Relaxed surfaces of Zr2GeTe (P63/mmc)

Miller indices refer to the conventional cell with roughly a = 3.9 Å, c = 13.7 Å. A slab's termination, or an adsorbate's site, needn't be the most stable one. Unless it was free, the lattice is the bulk crystal's, which may come from another functional.

A (0001) slab (4 Ge, 4 Te and 8 Zr atoms), relaxed in r2SCAN:
16
Lattice="3.954 0 0 0 6.8485 0 0 0 28.4104" pbc="T T F"
Te 1.977 1.016 7.467
Zr 0 2.095 9.375
Zr 1.977 5.911 9.542
Ge 1.977 3.471 10.666
Ge 0 0.001 10.988
Zr 0 4.455 12.234
Zr 1.977 1.29 12.291
Te 1.977 5.732 14.147
Te 0 2.308 14.264
Zr 0 4.714 16.119
Zr 1.977 1.031 16.177
Ge 1.977 3.425 17.423
Ge 0 0.047 17.744
Zr 0 2.487 18.868
Zr 1.977 5.52 19.035
Te 0 4.44 20.943

A (0001) slab (2 Ge, 2 Te and 4 Zr atoms), relaxed in r2SCAN with the first 3 atoms held:
8
Lattice="3.954 0 0 -1.977 3.4242 0 0 0 26.4632" pbc="T T F"
Te 1.977 1.141 12.258
Zr 0 2.283 14.205
Ge 0 0 15.611
Zr 1.977 1.141 7.557
Ge 0 0 8.87
Zr 0 2.283 10.322
Zr 1.977 1.141 17.165
Te 0 2.283 18.959

A (10-10) slab (6 Ge, 6 Te and 12 Zr atoms), relaxed in r2SCAN:
24
Lattice="3.954 0 0 0 13.4104 0 0 0 26.4141" pbc="T T F"
Te 1.977 10.058 7.549
Zr 0 8.286 8.962
Zr 0 11.83 8.962
Ge 1.977 0.075 9.652
Ge 1.977 6.631 9.652
Zr 0 1.312 10.984
Zr 0 5.393 10.984
Te 0 10.058 11.153
Te 1.977 3.353 11.914
Zr 1.977 8.099 12.121
Zr 1.977 12.017 12.121
Ge 0 0 13.207
Ge 0 6.705 13.207
Zr 1.977 1.393 14.293
Zr 1.977 5.312 14.293
Te 1.977 10.058 14.501
Te 0 3.353 15.261
Zr 0 8.018 15.43
Zr 0 12.098 15.43
Ge 1.977 6.78 16.763
Ge 1.977 13.336 16.763
Zr 0 1.581 17.452
Zr 0 5.124 17.452
Te 1.977 3.353 18.865

A (10-11) slab (8 Ge, 8 Te and 16 Zr atoms), relaxed in r2SCAN with the first 15 atoms held:
32
Lattice="3.954 0 0 1.977 13.8406 0 0 0 29.4483" pbc="T T F"
Te 3.954 0.989 11.995
Ge 3.954 11.299 12.271
Te 1.977 7.768 12.548
Zr 3.954 5.599 13.172
Zr 1.977 12.378 13.725
Ge 1.977 3.955 13.93
Zr 3.954 9.373 14.136
Zr 3.954 2.311 14.689
Te 1.977 0.142 15.313
Ge 1.977 10.452 15.589
Te 3.954 6.921 15.866
Zr 1.977 4.752 16.49
Zr 3.954 11.531 17.043
Ge 3.954 3.108 17.248
Zr 1.977 8.525 17.453
Zr 3.954 10.971 8.202
Ge 1.977 12.558 8.803
Te 3.954 8.302 9.061
Zr 1.977 6.346 10.161
Ge 3.954 4.607 10.431
Zr 3.954 13.185 10.485
Zr 1.977 10.222 10.611
Zr 1.977 3.154 11.474
Zr 1.977 1.495 18.024
Te 1.977 13.201 18.461
Ge 3.954 9.487 19.033
Te 1.977 6.061 19.224
Zr 3.954 3.937 19.699
Zr 1.977 10.935 20.115
Ge 1.977 2.377 20.735
Zr 3.954 0.586 20.995
Te 3.954 12.333 21.906

A (10-12) slab (8 Ge, 8 Te and 16 Zr atoms), relaxed in r2SCAN with the first 14 atoms held:
32
Lattice="3.954 0 0 0 15.0579 0 0 0 27.4602" pbc="T T F"
Te 1.977 5.323 11.697
Zr 0 3.07 11.828
Ge 1.977 1.299 12.205
Ge 0 8.828 12.205
Zr 0 14.586 12.583
Te 1.977 12.333 12.714
Zr 0 6.538 13.599
Zr 1.977 9.561 13.861
Te 0 3.766 14.747
Zr 1.977 1.513 14.878
Ge 1.977 7.271 15.255
Ge 0 14.8 15.255
Zr 1.977 13.029 15.632
Te 0 10.776 15.763
Zr 0 9.302 8.172
Te 0 6.53 8.418
Ge 0 2.65 8.948
Zr 1.977 4.402 9.068
Ge 1.977 10.719 9.077
Zr 1.977 0.96 9.647
Te 0 13.884 9.631
Zr 1.977 8.086 10.391
Zr 0 11.142 10.823
Zr 1.977 4.957 16.637
Zr 0 8.013 17.069
Zr 0 0.081 17.813
Te 1.977 2.215 17.829
Ge 0 5.38 18.383
Zr 0 11.697 18.393
Ge 1.977 13.45 18.512
Te 1.977 9.569 19.043
Zr 1.977 6.797 19.289

A (20-21) slab (12 Ge, 12 Te and 24 Zr atoms), relaxed in r2SCAN with the first 22 atoms held:
48
Lattice="3.954 0 0 1.977 27.0384 0 0 0 27.4909" pbc="T T F"
Te 1.977 15.905 11.499
Zr 1.977 0.382 11.819
Zr 1.977 20.625 12.102
Ge 3.954 12.435 12.207
Zr 1.977 4.245 12.312
Zr 1.977 24.488 12.595
Te 1.977 8.965 12.915
Ge 3.954 19.086 13.056
Te 3.954 2.169 13.198
Zr 1.977 13.685 13.517
Zr 3.954 6.889 13.8
Ge 3.954 25.737 13.905
Zr 1.977 17.548 14.01
Zr 3.954 10.752 14.293
Te 1.977 22.267 14.613
Ge 1.977 5.35 14.754
Te 3.954 15.472 14.896
Zr 1.977 26.987 15.215
Zr 3.954 20.191 15.498
Ge 1.977 12.001 15.604
Zr 3.954 3.812 15.709
Zr 3.954 24.054 15.992
Te 1.977 23.13 7.86
Zr 3.954 11.635 8.184
Ge 1.977 13.271 8.615
Zr 3.954 21.164 9.015
Te 3.954 9.099 9.37
Ge 1.977 19.419 9.503
Zr 3.954 24.746 9.466
Zr 3.954 14.094 10.209
Ge 1.977 26.324 10.363
Zr 1.977 7.295 10.695
Zr 1.977 11.174 10.697
Zr 3.954 18.03 10.701
Ge 3.954 5.598 11.154
Te 3.954 22.685 11.371
Te 3.954 8.512 16.342
Te 1.977 1.756 16.44
Ge 1.977 18.756 16.647
Zr 3.954 13.417 16.74
Zr 1.977 6.467 17.065
Zr 3.954 17.023 17.204
Ge 1.977 25.152 17.45
Ge 3.954 5.021 18.289
Zr 3.954 26.735 18.345
Te 1.977 15.034 18.354
Zr 1.977 3.283 18.795
Te 3.954 1.315 19.951
